Relaxed structures from a DFT study of S on C's site in B4C (Cm)

They can include metastable forms and reference structures, such as a clean host or a free molecule. Learned potentials proposed many of the starting structures, and made any amorphous part.

A periodic cell (B252C62S, charge -1, atomic moments summing to 0.6 μB), relaxed in r2SCAN:
315
Lattice="1.4589 0 13.2618 -10.6971 -8.391 -4.4211 10.6971 -8.391 4.4211" pbc="T T T"
B -8.249 -7.5 -3.162
B -8.263 -9.309 -3.144
B -5.37 -9.766 -2.154
B -5.37 -7.019 -2.158
B -8.791 -8.391 -1.726
B -4.497 -11.188 -1.632
B -4.503 -5.597 -1.634
B -6.295 -11.187 -1.523
B -6.304 -5.601 -1.53
C -5.246 -8.391 -1.329
B -2.209 -11.19 -0.842
B -6.585 -8.391 -0.839
B -2.212 -5.591 -0.845
C -7.934 -8.392 -0.36
C -3.549 -11.187 -0.341
C -3.553 -5.594 -0.345
C -2.632 -13.978 -0.022
B -0.002 -11.186 0.003
B -4.375 -8.391 -0.008
C -2.642 -8.389 -0.028
B -0.001 -5.592 0.008
C -2.639 -2.799 -0.027
B 0.934 -15.343 0.433
B 0.871 -12.621 0.527
B -3.497 -12.548 0.524
B -7.899 -9.753 0.518
B -3.502 -9.826 0.52
B 0.871 -9.751 0.528
B -7.895 -7.022 0.51
B -3.503 -6.954 0.517
B 0.871 -7.027 0.533
B -3.502 -4.233 0.52
B 0.871 -4.156 0.532
B 0.914 -1.454 0.461
B -0.504 -15.86 1.317
B -1.957 -14.877 1.348
B -1.983 -13.074 1.348
B 2.373 -12.093 1.349
B -6.376 -10.285 1.335
B 2.377 -10.288 1.349
B -1.994 -9.288 1.34
B -1.995 -7.487 1.34
B -6.373 -6.491 1.329
B -1.993 -3.7 1.345
B -1.979 -1.901 1.337
B -0.533 -0.924 1.339
B -0.57 -12.091 1.436
B -0.573 -10.277 1.432
B -4.949 -9.298 1.424
B -4.949 -7.48 1.421
B -0.573 -6.498 1.437
B 2.378 -6.487 1.354
B -0.574 -4.682 1.437
B 2.375 -4.682 1.357
B 1.061 -15.324 2.147
B 1.008 -1.447 2.206
B -3.427 -12.556 2.272
B 0.928 -12.626 2.286
B 5.319 -12.566 2.271
B -7.807 -9.769 2.269
B -3.432 -9.809 2.267
B 0.941 -9.767 2.276
B 5.316 -9.814 2.286
B -7.792 -7.013 2.267
B -3.433 -6.966 2.266
B 0.942 -7.01 2.281
B 5.32 -6.969 2.282
B -3.434 -4.22 2.267
B 0.925 -4.151 2.292
B 5.325 -4.22 2.274
B -2.54 -13.961 2.807
B 1.812 -11.193 2.789
B -2.557 -8.387 2.784
B 6.199 -8.39 2.8
B 1.814 -5.583 2.797
B -2.556 -2.804 2.793
B 0.017 -11.194 2.907
B -4.353 -8.389 2.891
B 4.398 -8.39 2.915
B 0.018 -5.584 2.909
C 1 -14.003 3.056
C -3.299 -11.176 3.097
C 5.445 -11.194 3.102
C -7.685 -8.39 3.092
C 1.078 -8.389 3.103
C -3.299 -5.596 3.095
C 5.455 -5.592 3.104
C 1.025 -2.769 3.114
B -9.037 -8.392 3.55
B -4.641 -11.193 3.568
B 4.101 -11.192 3.579
B -0.267 -8.39 3.572
B 8.498 -8.39 3.563
B -4.641 -5.587 3.568
B 4.112 -5.597 3.579
B -0.344 -14.366 3.651
B -0.303 -2.655 3.706
C -5.978 -11.197 4.075
C 2.763 -11.189 4.081
C -1.607 -8.384 4.073
C 7.162 -8.389 4.083
C -5.979 -5.591 4.071
C 2.772 -5.597 4.081
C -1.664 -2.833 4.104
C -1.688 -13.879 4.16
B 1.89 -13.996 4.39
C 3.656 -13.988 4.378
B -2.444 -11.151 4.431
C -0.703 -11.173 4.402
B 6.323 -11.188 4.417
B -6.809 -8.393 4.406
C -5.074 -8.391 4.378
B 1.948 -8.391 4.424
C 3.681 -8.392 4.403
B -2.434 -5.603 4.423
C -0.7 -5.597 4.399
B 6.331 -5.594 4.423
B 1.934 -2.796 4.419
C 3.669 -2.798 4.388
B -1.576 -12.557 4.947
B 2.801 -12.56 4.929
B -5.927 -9.83 4.928
B 2.818 -9.829 4.948
B 7.204 -9.751 4.945
B -1.557 -9.734 4.948
B -5.931 -6.955 4.928
B -1.555 -7.032 4.942
B 2.824 -6.956 4.948
B -1.568 -4.174 4.948
B 2.818 -4.235 4.941
B 7.217 -7.028 4.952
B -4.421 -9.283 5.749
B -4.423 -7.492 5.749
B 1.362 -13.074 5.846
B 4.321 -13.083 5.751
B -0.055 -12.074 5.768
B 5.748 -12.096 5.842
B -0.049 -10.276 5.769
B 5.755 -10.279 5.848
B -7.371 -9.307 5.833
B 4.332 -9.292 5.768
B -7.374 -7.483 5.836
B 4.337 -7.491 5.77
B -0.047 -6.499 5.763
B -0.052 -4.7 5.765
B 5.756 -4.685 5.849
B 4.33 -3.699 5.758
B 0.014 -15.912 5.889
B 1.387 -14.887 5.901
B -3.009 -12.063 5.869
B -3.001 -10.254 5.861
B 1.377 -9.296 5.857
B 1.379 -7.482 5.855
B -2.999 -6.513 5.851
B 5.765 -6.504 5.853
B -3.007 -4.701 5.862
B 1.38 -3.72 5.853
B 1.366 -1.914 5.888
B -0.092 -1.017 5.852
B -1.49 -12.589 6.698
B 2.888 -12.561 6.682
B -5.848 -9.817 6.672
B -1.484 -9.752 6.698
B 2.894 -9.813 6.695
B 7.274 -9.766 6.692
B -5.854 -6.97 6.675
B -1.482 -7.021 6.691
B 2.897 -6.971 6.697
B 7.29 -7.014 6.702
B -1.49 -4.191 6.698
B 2.899 -4.226 6.691
B 10.876 -8.402 7.048
B 3.773 -13.98 7.199
B -0.611 -11.175 7.214
B -4.978 -8.392 7.192
B 3.774 -8.393 7.217
B -0.61 -5.604 7.209
B 3.772 -2.801 7.205
B 1.98 -13.976 7.323
B -2.405 -11.175 7.329
B 6.343 -11.187 7.318
B -6.763 -8.402 7.284
B 1.975 -8.391 7.327
B -2.404 -5.605 7.322
B 6.352 -5.597 7.321
B 1.979 -2.811 7.327
C -1.368 -13.966 7.532
C -5.713 -11.183 7.511
C 3.02 -11.19 7.514
C -1.343 -8.384 7.525
C 7.387 -8.396 7.515
C -5.712 -5.604 7.508
C 3.025 -5.597 7.521
C -1.372 -2.849 7.552
B 1.676 -11.189 7.987
B -2.69 -8.393 7.981
B 6.064 -8.4 8.04
B 1.679 -5.596 7.991
C 0.34 -11.181 8.503
C -4.029 -8.394 8.486
C 4.711 -8.395 8.518
S 10.186 -7.727 8.543
C 0.341 -5.601 8.499
C -7.464 -8.409 8.75
B -0.491 -13.978 8.84
C 1.247 -13.98 8.81
B -4.843 -11.194 8.831
C -3.118 -11.189 8.817
B 3.884 -11.191 8.84
C 5.618 -11.191 8.818
B -9.196 -8.396 8.763
B -0.48 -8.389 8.844
C 1.252 -8.39 8.821
B -4.842 -5.592 8.827
C -3.115 -5.592 8.813
B 3.889 -5.597 8.844
C 5.623 -5.598 8.821
B -0.488 -2.815 8.845
C 1.248 -2.808 8.813
B 8.206 -8.418 8.881
B 0.384 -15.419 9.355
B -3.983 -12.632 9.367
B 4.76 -12.626 9.362
B 0.384 -12.544 9.361
B 9.108 -9.868 9.423
B -3.974 -9.755 9.356
B 0.391 -9.825 9.368
B 4.753 -9.758 9.374
B -3.968 -7.029 9.35
B 0.391 -6.956 9.368
B 4.748 -7.034 9.376
B -3.987 -4.152 9.364
B 0.388 -4.243 9.366
B 4.763 -4.163 9.366
B 0.386 -1.371 9.356
B 8.741 -6.73 9.491
B 1.896 -14.883 10.172
B 1.891 -13.084 10.174
B -2.475 -12.089 10.185
B 6.265 -12.098 10.192
B -2.473 -10.288 10.185
B 6.249 -10.305 10.202
B 1.896 -9.291 10.19
B 1.895 -7.49 10.191
B -5.403 -6.505 10.241
B -2.472 -6.494 10.184
B 6.238 -6.5 10.208
B -2.478 -4.694 10.185
B 6.271 -4.689 10.194
B 1.894 -3.704 10.18
B 1.898 -1.905 10.175
B -1.058 -14.892 10.271
B -1.054 -13.074 10.276
B 3.313 -12.102 10.27
B -5.408 -10.289 10.25
B 3.311 -10.285 10.277
B 7.664 -9.362 10.315
B -1.053 -9.298 10.274
B 7.599 -7.551 10.335
B -1.052 -7.481 10.275
B 3.309 -6.498 10.28
B 3.316 -4.685 10.274
B -1.053 -3.714 10.279
B -1.059 -1.898 10.27
B 0.46 -15.403 11.098
B 0.461 -12.559 11.11
B 4.828 -12.616 11.112
B 0.46 -9.812 11.116
B 4.822 -9.771 11.121
B 0.46 -6.969 11.118
B 4.813 -7.016 11.128
B 9.189 -6.967 11.133
B 0.461 -4.226 11.115
B 4.833 -4.171 11.114
B 0.458 -1.383 11.097
B 9.158 -9.858 11.159
B 1.337 -13.98 11.615
B 5.693 -11.195 11.642
B 1.335 -8.39 11.636
B 10.053 -8.436 11.65
B 5.699 -5.595 11.642
B 1.336 -2.805 11.62
B -0.457 -13.983 11.743
B 3.903 -11.193 11.749
B -0.461 -8.391 11.744
B -0.46 -2.802 11.742
B 8.258 -8.422 11.784
B 3.904 -5.59 11.753
C 0.59 -11.186 11.939
C 0.591 -5.596 11.946
C 4.954 -8.395 11.952
B 3.64 -13.958 12.385
B 7.982 -11.171 12.422
B 3.614 -8.394 12.431
B 7.992 -5.602 12.431
B 3.639 -2.817 12.394
C 2.302 -13.959 12.882
C 6.642 -11.182 12.93
C 2.276 -8.386 12.93
C 11.026 -8.394 12.927
C 6.651 -5.603 12.929
C 2.299 -2.823 12.892
C 3.188 -11.185 13.24
C 3.189 -5.591 13.247
B 5.824 -8.393 13.276
C 7.555 -8.401 13.256
B 6.693 -9.829 13.802
B 6.7 -6.96 13.797
B 8.209 -9.296 14.615
B 8.211 -7.493 14.612
B 5.264 -13.08 14.684
B 5.256 -9.299 14.709
B 5.258 -7.481 14.707
B 5.27 -3.707 14.69
C 11.292 -8.395 16.321

A periodic cell (B252C62S, charge +1, atomic moments summing to 0.6 μB), relaxed in r2SCAN:
315
Lattice="1.4589 0 13.2618 -10.6971 -8.391 -4.4211 10.6971 -8.391 4.4211" pbc="T T T"
B -8.273 -9.297 -3.141
B -8.272 -7.485 -3.141
B -5.373 -9.764 -2.154
B -5.373 -7.018 -2.155
B -8.807 -8.391 -1.708
B -4.501 -11.186 -1.632
B -4.501 -5.596 -1.632
B -6.3 -11.184 -1.525
B -6.3 -5.598 -1.525
C -5.249 -8.391 -1.326
B -2.214 -11.183 -0.85
B -6.587 -8.391 -0.84
B -2.214 -5.599 -0.85
C -7.94 -8.391 -0.356
C -3.552 -11.188 -0.343
C -3.552 -5.594 -0.343
C -2.638 -13.984 -0.025
B -0.002 -11.186 -0.002
B -4.377 -8.391 -0.006
C -2.644 -8.391 -0.028
B -0.002 -5.597 -0.001
C -2.637 -2.798 -0.025
B 0.916 -15.338 0.456
B 0.872 -12.622 0.519
B -3.502 -12.547 0.521
B -7.896 -9.754 0.517
B -3.505 -9.828 0.52
B 0.87 -9.752 0.525
B -7.895 -7.028 0.517
B -3.505 -6.955 0.52
B 0.87 -7.031 0.525
B -3.502 -4.236 0.521
B 0.872 -4.161 0.519
B 0.915 -1.445 0.456
B -0.535 -15.851 1.348
B -1.981 -14.881 1.335
B -1.992 -13.08 1.342
B 2.381 -12.09 1.344
B -6.376 -10.286 1.334
B 2.378 -10.289 1.346
B -1.996 -9.291 1.34
B -1.996 -7.491 1.34
B -6.376 -6.496 1.334
B 2.379 -6.493 1.346
B 2.38 -4.691 1.344
B -1.991 -3.702 1.342
B -1.981 -1.901 1.335
B -0.535 -0.93 1.348
B -0.572 -12.095 1.429
B -0.574 -10.279 1.431
B -4.95 -9.3 1.425
B -4.951 -7.483 1.425
B -0.573 -6.503 1.431
B -0.572 -4.687 1.43
B 1.01 -15.333 2.187
B 1.01 -1.449 2.187
B -3.43 -12.558 2.27
B 0.938 -12.611 2.271
B 5.321 -12.564 2.274
B -7.809 -9.769 2.27
B -3.433 -9.813 2.267
B 0.943 -9.765 2.273
B 5.317 -9.814 2.282
B -7.809 -7.013 2.269
B -3.433 -6.969 2.268
B 0.944 -7.016 2.273
B 5.317 -6.968 2.282
B -3.43 -4.224 2.269
B 0.938 -4.171 2.271
B 5.321 -4.217 2.274
B -2.555 -13.977 2.786
B 1.818 -11.189 2.79
B -2.558 -8.391 2.785
B 6.197 -8.391 2.796
B 1.818 -5.593 2.79
B -2.555 -2.805 2.785
B 0.022 -11.188 2.903
B -4.353 -8.391 2.894
B 4.398 -8.391 2.913
B 0.022 -5.595 2.903
C 1.06 -14.005 3.083
C -3.299 -11.186 3.095
C 5.453 -11.191 3.102
C -7.684 -8.391 3.09
C 1.076 -8.391 3.099
C -3.299 -5.596 3.095
C 5.453 -5.591 3.102
C 1.06 -2.777 3.083
B -0.28 -13.984 3.58
B -4.642 -11.187 3.569
B 4.109 -11.185 3.573
B -9.016 -8.391 3.595
B -0.268 -8.391 3.571
B 8.489 -8.391 3.555
B -4.642 -5.595 3.569
B 4.109 -5.597 3.573
B -0.28 -2.797 3.58
C -1.626 -13.96 4.093
C -5.981 -11.192 4.072
C 2.769 -11.185 4.077
C -1.608 -8.391 4.075
C 7.156 -8.391 4.08
C -5.981 -5.59 4.072
C 2.77 -5.598 4.077
C -1.626 -2.823 4.093
B 1.936 -13.979 4.413
C 3.668 -13.986 4.387
B -2.435 -11.177 4.419
C -0.698 -11.18 4.396
B 6.325 -11.188 4.42
B -6.804 -8.391 4.407
C -5.072 -8.391 4.381
B 1.946 -8.391 4.42
C 3.679 -8.391 4.4
B -2.435 -5.605 4.419
C -0.697 -5.602 4.396
B 6.325 -5.595 4.42
B 1.936 -2.803 4.412
C 3.668 -2.797 4.387
B -1.555 -12.594 4.947
B 2.82 -12.543 4.937
B -5.929 -9.828 4.929
B 2.819 -9.827 4.944
B 7.202 -9.75 4.944
B -1.557 -9.746 4.942
B -5.929 -6.954 4.929
B -1.557 -7.037 4.942
B 2.819 -6.955 4.944
B 7.202 -7.032 4.944
B -1.555 -4.189 4.947
B 2.82 -4.239 4.937
B -4.421 -9.29 5.75
B -4.421 -7.492 5.75
B 1.379 -13.056 5.849
B 4.327 -13.083 5.758
B -0.047 -12.078 5.768
B 5.753 -12.098 5.849
B -3.001 -10.272 5.849
B -0.048 -10.281 5.764
B -7.373 -9.303 5.836
B 4.33 -9.291 5.766
B -7.373 -7.479 5.836
B 4.329 -7.491 5.766
B -3.001 -6.51 5.849
B -0.048 -6.501 5.764
B -0.048 -4.704 5.768
B 5.753 -4.685 5.849
B 1.379 -3.726 5.849
B 4.328 -3.699 5.758
B -0.077 -15.737 5.88
B 1.379 -14.852 5.875
B -3.004 -12.088 5.855
B 5.756 -10.277 5.853
B 1.376 -9.299 5.852
B 1.376 -7.484 5.853
B 5.756 -6.505 5.853
B -3.004 -4.694 5.855
B 1.378 -1.931 5.876
B -0.078 -1.046 5.882
B -1.487 -12.598 6.697
B 2.897 -12.554 6.689
B -5.852 -9.814 6.675
B -1.485 -9.76 6.691
B 2.892 -9.812 6.693
B 7.277 -9.767 6.696
B -5.852 -6.967 6.676
B -1.484 -7.022 6.691
B 2.892 -6.97 6.693
B 7.277 -7.015 6.695
B -1.487 -4.184 6.697
B 2.897 -4.228 6.689
B 10.851 -8.391 7.078
B 3.769 -13.982 7.205
B -0.609 -11.18 7.212
B -4.978 -8.391 7.195
B 3.764 -8.391 7.211
B -0.609 -5.603 7.212
B 3.769 -2.8 7.205
B 1.977 -13.97 7.327
B -2.406 -11.181 7.323
B 6.346 -11.189 7.323
B -6.768 -8.391 7.288
B 1.968 -8.392 7.324
B -2.406 -5.602 7.323
B 6.346 -5.594 7.323
B 1.977 -2.813 7.327
C -1.374 -13.959 7.548
C -5.715 -11.183 7.508
C 3.022 -11.185 7.518
C -1.351 -8.391 7.519
C 7.395 -8.391 7.531
C -5.715 -5.599 7.508
C 3.022 -5.597 7.518
C -1.374 -2.823 7.548
B 1.679 -11.18 7.996
B -2.695 -8.391 7.989
B 6.04 -8.391 7.985
B 1.679 -5.601 7.996
C 0.339 -11.183 8.5
C -4.034 -8.391 8.49
C 4.709 -8.391 8.505
C 0.339 -5.599 8.5
S 10.165 -8.395 8.74
C 1.246 -13.976 8.813
B -4.849 -11.19 8.83
C -3.121 -11.188 8.814
B 3.889 -11.187 8.839
C 5.622 -11.188 8.818
B -9.214 -8.391 8.782
C -7.476 -8.391 8.759
B -0.485 -8.391 8.841
C 1.248 -8.391 8.817
B -4.849 -5.592 8.83
C -3.121 -5.594 8.814
B 3.889 -5.595 8.839
C 5.623 -5.594 8.818
C 1.246 -2.807 8.813
B -0.487 -13.975 8.85
B 8.199 -8.39 8.881
B -0.487 -2.807 8.851
B 0.386 -15.414 9.364
B -3.989 -12.625 9.368
B 4.762 -12.625 9.362
B 0.385 -12.54 9.365
B -3.977 -9.752 9.355
B 0.387 -9.825 9.365
B 4.754 -9.752 9.368
B -3.977 -7.03 9.355
B 0.387 -6.957 9.366
B 4.754 -7.031 9.368
B -3.989 -4.158 9.368
B 0.385 -4.242 9.365
B 4.762 -4.158 9.362
B 0.386 -1.369 9.364
B 8.97 -9.995 9.495
B 8.969 -6.789 9.494
B 1.899 -14.88 10.175
B 1.894 -13.08 10.177
B -2.478 -12.087 10.185
B 6.27 -12.091 10.187
B -2.476 -10.287 10.184
B 6.245 -10.294 10.197
B 1.894 -9.291 10.185
B 1.894 -7.491 10.186
B -2.475 -6.495 10.184
B 6.245 -6.488 10.198
B -2.478 -4.695 10.186
B 6.269 -4.69 10.188
B 1.894 -3.702 10.177
B 1.898 -1.902 10.176
B -1.058 -14.889 10.275
B -1.056 -13.072 10.28
B 3.316 -12.098 10.269
B -5.414 -10.283 10.252
B 3.312 -10.282 10.274
B -1.055 -9.3 10.273
B 7.653 -9.323 10.325
B -1.056 -7.483 10.273
B 7.653 -7.459 10.328
B -5.413 -6.5 10.252
B 3.312 -6.501 10.274
B 3.316 -4.684 10.27
B -1.055 -3.711 10.279
B -1.059 -1.893 10.275
B 0.461 -15.401 11.104
B 0.461 -12.557 11.113
B 4.833 -12.612 11.11
B 0.459 -9.812 11.114
B 4.82 -9.766 11.12
B 0.459 -6.97 11.114
B 4.82 -7.016 11.12
B 0.461 -4.225 11.113
B 4.833 -4.169 11.111
B 0.46 -1.381 11.104
B 9.157 -9.829 11.182
B 9.157 -6.952 11.18
B 1.337 -13.979 11.619
B 5.699 -11.19 11.637
B 1.333 -8.391 11.632
B 5.699 -5.592 11.637
B 1.337 -2.804 11.62
B -0.458 -13.982 11.745
B 3.905 -11.191 11.745
B -0.463 -8.391 11.743
B 10.095 -8.392 11.65
B 3.905 -5.592 11.745
B -0.458 -2.8 11.745
B 8.256 -8.391 11.786
C 0.589 -11.186 11.94
C 4.958 -8.391 11.946
C 0.589 -5.596 11.94
B 3.637 -13.964 12.386
B 3.615 -8.391 12.421
B 3.637 -2.817 12.386
B 7.983 -11.206 12.456
B 7.983 -5.575 12.456
C 2.299 -13.965 12.892
C 6.639 -11.184 12.932
C 2.278 -8.391 12.925
C 11.036 -8.391 12.936
C 6.639 -5.598 12.932
C 2.298 -2.817 12.893
C 3.189 -11.188 13.238
C 3.189 -5.594 13.238
B 5.824 -8.391 13.272
C 7.553 -8.391 13.256
B 6.696 -9.828 13.799
B 6.696 -6.955 13.799
B 8.211 -9.294 14.613
B 8.211 -7.488 14.612
B 5.265 -13.078 14.689
B 5.257 -9.3 14.705
B 5.257 -7.482 14.705
B 5.265 -3.704 14.689
C 11.289 -8.391 16.331

A periodic cell (B96C23S, charge +2), relaxed in HSE06:
120
Lattice="-4.8622 0 8.8409 -8.7521 -5.594 -0.0004 8.7521 -5.594 0.0004" pbc="T T T"
B -4.364 -8.399 0.005
B 0.002 -5.598 0.002
B -4.362 -2.794 0.004
B 0.896 -9.745 0.481
B -3.496 -6.962 0.529
B 0.866 -7.029 0.528
B 5.255 -6.952 0.525
B -3.496 -4.229 0.529
B 0.866 -4.164 0.527
B 5.254 -4.239 0.524
B 0.897 -1.447 0.48
B -1.993 -9.29 1.337
B -1.994 -7.493 1.342
B -6.343 -6.502 1.303
B 2.377 -6.498 1.346
B -6.341 -4.694 1.301
B 2.379 -4.699 1.343
B -1.995 -3.704 1.345
B -1.991 -1.907 1.335
B -0.553 -10.262 1.363
B -4.932 -7.487 1.424
B 3.809 -7.481 1.433
B -0.575 -6.501 1.438
B -0.573 -4.687 1.435
B -4.934 -3.701 1.425
B 3.808 -3.705 1.436
B -0.554 -0.927 1.364
B 0.993 -9.742 2.215
B 0.992 -1.45 2.213
B -3.431 -6.966 2.273
B 0.941 -7.017 2.274
B 5.325 -6.977 2.271
B -3.432 -4.225 2.273
B 0.942 -4.173 2.273
B 5.324 -4.214 2.271
B -8.614 -5.596 2.67
B -6.874 -5.596 2.737
B -2.558 -8.384 2.785
B 1.813 -5.595 2.793
B -2.559 -2.807 2.785
B -4.353 -8.387 2.904
B 0.021 -5.594 2.912
B -4.354 -2.803 2.904
C 1.073 -8.409 3.09
C -3.3 -5.595 3.099
C 5.43 -5.596 3.087
C 1.073 -2.782 3.09
B 4.066 -5.597 3.524
B -0.274 -8.33 3.553
B -4.642 -5.596 3.582
B -0.274 -2.862 3.552
C -1.616 -8.363 4.083
C -5.994 -5.595 4.073
C 2.753 -5.595 4.085
C -1.617 -2.827 4.083
S -9.38 -5.596 4.343
C -5.086 -8.392 4.391
B 1.939 -8.393 4.419
B -2.442 -5.597 4.424
C -0.706 -5.596 4.402
C -5.086 -2.801 4.391
B 1.939 -2.801 4.42
B 6.163 -5.596 4.451
B -5.939 -6.957 4.941
B 2.81 -6.958 4.94
B -5.939 -4.236 4.941
B 2.81 -4.235 4.94
B -1.668 -9.623 5.009
B -1.562 -7.007 4.954
B -1.563 -4.185 4.952
B -1.664 -1.565 5.006
B -4.451 -9.282 5.764
B -4.432 -7.491 5.758
B -0.054 -6.494 5.771
B -0.052 -4.701 5.767
B -4.434 -3.706 5.761
B -4.45 -1.914 5.762
B -3.039 -10.275 5.885
B -7.352 -7.511 5.876
B 1.373 -7.475 5.853
B -8.776 -6.583 5.908
B -3.008 -6.5 5.862
B -3.007 -4.688 5.859
B -8.775 -4.612 5.906
B -7.353 -3.677 5.878
B 1.372 -3.713 5.857
B -3.04 -0.914 5.886
B -1.51 -9.75 6.734
B -5.856 -6.967 6.697
B -1.486 -7.011 6.699
B 2.887 -6.97 6.688
B -5.858 -4.224 6.696
B -1.486 -4.178 6.697
B 2.886 -4.221 6.688
B -1.511 -1.441 6.732
B -4.987 -8.387 7.207
B -0.608 -5.594 7.219
B -4.988 -2.803 7.207
B -6.771 -8.4 7.336
B -11.163 -5.595 7.339
B -9.369 -5.595 7.255
B -2.408 -5.594 7.335
B -6.773 -2.79 7.335
C -1.352 -8.382 7.533
C -5.729 -5.595 7.522
C 3.027 -5.596 7.496
C -1.353 -2.808 7.532
B -2.695 -8.337 8.014
B -7.061 -5.595 8.027
B 1.681 -5.595 7.979
B -2.696 -2.854 8.012
C -4.041 -8.378 8.489
C -8.412 -5.594 8.517
C 0.345 -5.595 8.503
C -4.041 -2.813 8.489
C -7.504 -8.396 8.818
C -11.875 -5.595 8.796
C -3.137 -5.597 8.824
B 3.904 -5.596 8.798
C -7.502 -2.795 8.819

A periodic cell (B96C23S, charge +1, net moment 1 μB), relaxed in HSE06:
120
Lattice="-4.8622 0 8.8409 -8.7521 -5.594 -0.0004 8.7521 -5.594 0.0004" pbc="T T T"
B -4.361 -8.399 0.012
B -0.004 -5.592 0.001
B -4.361 -2.785 0.011
B 0.902 -9.741 0.475
B -3.496 -6.957 0.529
B 0.865 -7.025 0.526
B 5.257 -6.945 0.531
B -3.496 -4.226 0.528
B 0.864 -4.158 0.526
B 5.257 -4.237 0.532
B 0.901 -1.442 0.475
B -1.989 -9.287 1.342
B -1.994 -7.489 1.345
B -6.342 -6.503 1.296
B 2.374 -6.493 1.348
B -6.34 -4.686 1.293
B 2.375 -4.693 1.345
B -1.995 -3.697 1.348
B -1.988 -1.9 1.339
B -0.542 -10.255 1.362
B -4.93 -7.486 1.424
B 3.811 -7.471 1.437
B -0.575 -6.496 1.437
B -0.574 -4.684 1.434
B -4.932 -3.693 1.424
B 3.811 -3.707 1.442
B -0.544 -0.923 1.365
B 1 -9.736 2.2
B 0.998 -1.446 2.201
B -3.432 -6.964 2.274
B 0.935 -7.013 2.275
B 5.328 -6.965 2.281
B -3.433 -4.217 2.273
B 0.935 -4.168 2.275
B 5.329 -4.216 2.281
B -8.602 -5.59 2.667
B -6.87 -5.592 2.723
B -2.557 -8.381 2.79
B 1.813 -5.59 2.793
B -2.559 -2.801 2.79
B -4.353 -8.386 2.906
B 0.019 -5.59 2.91
B -4.355 -2.794 2.904
C 1.062 -8.404 3.087
C -3.307 -5.591 3.101
C 5.455 -5.591 3.112
C 1.059 -2.778 3.089
B -0.282 -8.382 3.579
B -4.649 -5.59 3.586
B 4.097 -5.592 3.558
B -0.283 -2.795 3.588
C -1.629 -8.359 4.094
C -6.002 -5.59 4.072
C 2.763 -5.59 4.079
C -1.633 -2.821 4.094
S -9.293 -5.591 4.317
C -5.093 -8.385 4.392
B 1.932 -8.385 4.418
B -2.444 -5.592 4.426
C -0.708 -5.591 4.403
C -5.092 -2.797 4.392
B 1.932 -2.798 4.418
B 6.26 -5.591 4.459
B -5.958 -6.952 4.943
B 2.808 -6.951 4.94
B -5.956 -4.23 4.943
B 2.808 -4.231 4.939
B -1.562 -7.002 4.953
B -1.565 -4.18 4.952
B -1.718 -9.581 5.069
B -1.723 -1.602 5.07
B -4.456 -9.281 5.766
B -4.444 -7.485 5.757
B -0.059 -6.488 5.772
B -0.058 -4.697 5.769
B -4.444 -3.701 5.759
B -4.454 -1.904 5.764
B -3.036 -10.247 5.897
B -7.376 -7.52 5.878
B 1.37 -7.464 5.853
B -8.832 -6.64 5.874
B -3.013 -6.496 5.862
B -3.013 -4.684 5.859
B -8.828 -4.547 5.872
B -7.377 -3.66 5.881
B 1.37 -3.715 5.855
B -3.038 -0.931 5.898
B -5.871 -6.964 6.695
B -1.49 -7.008 6.701
B 2.882 -6.963 6.687
B -5.871 -4.216 6.694
B -1.491 -4.173 6.701
B 2.881 -4.218 6.686
B -1.531 -9.746 6.751
B -1.533 -1.434 6.753
B -4.995 -8.383 7.205
B -9.35 -5.591 7.221
B -0.614 -5.59 7.221
B -4.995 -2.798 7.205
B -6.777 -8.4 7.335
B -11.18 -5.59 7.341
B -2.413 -5.59 7.334
B -6.777 -2.781 7.335
C -1.35 -8.37 7.547
C -5.737 -5.59 7.519
C 3.026 -5.59 7.498
C -1.352 -2.812 7.548
B -2.697 -8.35 8.008
B -7.074 -5.592 8.013
B 1.681 -5.592 7.981
B -2.698 -2.829 8.011
C -4.043 -8.371 8.483
C -8.416 -5.591 8.515
C 0.345 -5.59 8.504
C -4.046 -2.81 8.483
C -7.504 -8.393 8.822
C -11.874 -5.59 8.789
C -3.139 -5.592 8.823
B 3.905 -5.592 8.799
C -7.502 -2.789 8.823
